Relaxed crystal structures

Tl2Mg3Te4 (Ibam), relaxed in r2SCAN+rVV10:
{"group": "Ibam", "cell": {"a": 6.509, "b": 12.345, "c": 14.902}, "sites": [["Tl", "8j", 0.253, 0.1315, 0], ["Mg", "4b", 0.5, 0, 0.25], ["Mg", "8g", 0, 0.2301, 0.25], ["Te", "16k", 0.2279, 0.37, 0.1349]]}

Tl2Mg3Te4 (P-3m1), relaxed in r2SCAN+rVV10:
{"group": "P-3m1", "cell": {"a": 9.23, "c": 8.2}, "sites": [["Tl", "1a", 0, 0, 0], ["Tl", "3e", 0.5, 0, 0], ["Mg", "6i", 0.1682, 0.8318, 0.624], ["Te", "6i", 0.1697, 0.8303, 0.2797], ["Te", "2d", "1/3", "2/3", 0.7416]]}

K2MgTe4 (I-42d), relaxed in r2SCAN+rVV10:
{"group": "I-42d", "cell": {"a": 12.063, "c": 7.603}, "sites": [["K", "8d", 0.3147, 0.25, 0.125], ["Mg", "4a", 0, 0, 0], ["Te", "16e", 0.0371, 0.1645, 0.2475]]}

Tl2Mg3Te4 (Pnma), relaxed in r2SCAN+rVV10:
{"group": "Pnma", "cell": {"a": 15.381, "b": 11.925, "c": 7.133}, "sites": [["Tl", "8d", 0.4509, 0.5199, 0.7084], ["Mg", "4c", 0.22, 0.25, 0.7526], ["Mg", "8d", 0.2759, 0.391, 0.3422], ["Te", "4c", 0.383, 0.25, 0.5633], ["Te", "4c", 0.1728, 0.25, 0.1233], ["Te", "8d", 0.1473, 0.4518, 0.6108]]}

K2MgSiTe4 (I-42m), relaxed in r2SCAN+rVV10:
{"group": "I-42m", "cell": {"a": 8.534, "c": 7.084}, "sites": [["K", "4c", 0, 0.5, 0], ["Mg", "2a", 0, 0, 0], ["Si", "2b", 0, 0, 0.5], ["Te", "8i", 0.1661, 0.1661, 0.2793]]}

Cs2MgGeTe4 (C2), relaxed in r2SCAN+rVV10:
{"group": "C2", "cell": {"a": 8.162, "b": 13.033, "c": 6.762, "beta": 114.97}, "sites": [["Cs", "2a", 0, 0.358, 0], ["Cs", "2b", 0, 0.6242, 0.5], ["Mg", "2a", 0, -0.01, 0], ["Ge", "2b", 0, -0.0024, 0.5], ["Te", "4c", 0.1975, 0.1101, 0.834], ["Te", "4c", 0.193, 0.877, 0.3766]]}

Rb2MgGeTe4 (C2), relaxed in r2SCAN+rVV10:
{"group": "C2", "cell": {"a": 8.37, "b": 12.233, "c": 6.753, "beta": 117.48}, "sites": [["Rb", "2a", 0, 0.355, 0], ["Rb", "2b", 0, 0.6128, 0.5], ["Mg", "2a", 0, -0.0186, 0], ["Ge", "2b", 0, -0.0069, 0.5], ["Te", "4c", 0.2014, 0.1092, 0.8511], ["Te", "4c", 0.1971, 0.8657, 0.3934]]}

CsRbMgGeTe4 (C2), relaxed in r2SCAN+rVV10:
{"group": "C2", "cell": {"a": 8.27, "b": 12.705, "c": 6.728, "beta": 116.31}, "sites": [["Rb", "2a", 0, 0.358, 0], ["Cs", "2b", 0, 0.6207, 0.5], ["Mg", "2a", 0, -0.0137, 0], ["Ge", "2b", 0, -0.0037, 0.5], ["Te", "4c", 0.1996, 0.11, 0.8436], ["Te", "4c", 0.1968, 0.8732, 0.3872]]}

CsRbMgGeTe4 (I222), relaxed in r2SCAN+rVV10:
{"group": "I222", "cell": {"a": 8.964, "b": 8.928, "c": 7.231}, "sites": [["Cs", "2d", 0, 0.5, 0], ["Rb", "2b", 0.5, 0, 0], ["Mg", "2a", 0, 0, 0], ["Ge", "2c", 0, 0, 0.5], ["Te", "8k", 0.1589, 0.1625, 0.2725]]}

CsRbMgGeTe4 (I-4), relaxed in r2SCAN+rVV10:
{"group": "I-4", "cell": {"a": 8.284, "c": 9.151}, "sites": [["Mg", "2a", 0, 0, 0], ["Ge", "2c", 0, 0.5, 0.25], ["Rb", "2b", 0, 0, 0.5], ["Cs", "2d", 0, 0.5, 0.75], ["Te", "8g", 0.1514, 0.2741, 0.1085]]}

CsRbMgGeTe4 (C2), relaxed in r2SCAN+rVV10:
{"group": "C2", "cell": {"a": 8.116, "b": 12.769, "c": 6.734, "beta": 114.67}, "sites": [["Cs", "2a", 0, 0.356, 0], ["Rb", "2b", 0, 0.6205, 0.5], ["Mg", "2a", 0, -0.0129, 0], ["Ge", "2b", 0, -0.0035, 0.5], ["Te", "4c", 0.201, 0.1098, 0.8353], ["Te", "4c", 0.195, 0.873, 0.3783]]}
